Relaxed surfaces of InAsO4 (I41/a)

Miller indices refer to the conventional cell with roughly a = 4.9 Å, c = 11.0 Å. A slab's termination, or an adsorbate's site, needn't be the most stable one. Unless it was free, the lattice is the bulk crystal's, which may come from another functional.

A (001) slab (4 As, 4 In and 16 O atoms), relaxed in r2SCAN:
24
Lattice="4.8331 0 0 0 4.8331 0 0 0 24.469" pbc="T T F"
O 0.927 0.05 7.085
O 3.906 2.367 7.085
As 0 1.208 7.902
In 2.417 3.625 8.137
O 3.656 0.367 8.846
O 1.177 2.05 8.846
O 3.581 2.822 9.983
O 1.252 4.427 9.983
In 2.417 1.208 10.838
As 0 3.625 10.82
O 4.044 0.027 11.69
O 0.789 2.39 11.69
O 1.627 0.027 12.779
O 3.206 2.39 12.779
In 0 1.208 13.631
As 2.417 3.625 13.649
O 1.165 2.822 14.486
O 3.668 4.427 14.486
O 1.239 0.367 15.623
O 3.594 2.05 15.623
In 0 3.625 16.332
As 2.417 1.208 16.567
O 3.344 0.05 17.384
O 1.489 2.367 17.384

A (213) slab (12 As, 12 In and 48 O atoms), relaxed in r2SCAN with the first 32 atoms held:
72
Lattice="6.5528 0 0 1.7824 10.6592 0 0 0 26.616" pbc="T T F"
O 3.999 6.62 11.042
In 6.697 9.837 11.204
O 6.404 2.371 11.316
O 4.329 9.519 11.306
O 4.006 1.14 11.571
O 1.931 8.288 11.56
In 1.638 0.822 11.672
O 4.336 4.039 11.834
O 6.694 6.396 11.967
As 4.915 2.465 12.139
As 1.638 4.109 12.607
O 6.411 0.178 12.779
O 2.217 2.535 12.912
In 4.915 5.753 13.074
O 2.546 5.434 13.176
O 6.404 8.945 13.186
O 6.702 4.204 13.43
O 4.006 7.715 13.44
In 1.638 7.396 13.542
O 4.336 10.613 13.704
O 4.912 2.311 13.837
As 4.915 9.04 14.009
As 6.409 0.024 14.477
O 6.411 6.752 14.649
O 2.217 9.11 14.782
In 3.132 1.668 14.944
O 0.764 1.349 15.045
O 4.621 4.86 15.056
O 4.919 0.119 15.3
O 2.224 3.63 15.31
In 6.409 3.311 15.412
O 2.554 6.529 15.574
O 2.963 1.491 7.108
O 2.385 10.232 7.245
O 6.306 10 8
O 5.89 1.831 8.079
In 4.263 10.198 8.117
As 5.963 0.165 8.266
O 1.593 3.717 8.309
As 2.711 2.458 8.417
O 3.476 8.447 9.028
O 4.024 3.383 9.063
In 6.345 3.386 9.373
O 5.735 5.384 9.525
O 1.678 6.464 9.483
O 2.162 1.264 9.564
In 3.209 5.098 9.897
O 8.159 10.552 9.923
O 6.151 8.144 9.969
As 6.734 6.607 10.247
As 3.41 8.204 10.682
O 1.583 4.172 10.924
O 4.97 8.977 15.692
As 3.143 4.944 15.934
As 6.372 6.541 16.369
O 6.955 5.004 16.647
O 4.947 2.596 16.693
In 3.344 8.051 16.719
O 2.609 1.225 17.052
O 4.875 6.684 17.133
O 7.371 7.765 17.091
In 6.761 9.762 17.243
O 3.077 4.702 17.588
O 2.529 9.765 17.553
As 2.059 0.031 18.199
As 5.36 2.324 18.35
O 4.96 9.431 18.307
O 5.434 0.659 18.537
In 2.29 2.95 18.499
O 6.8 3.149 18.616
O 4.168 2.917 19.371
O 1.808 0.999 19.508
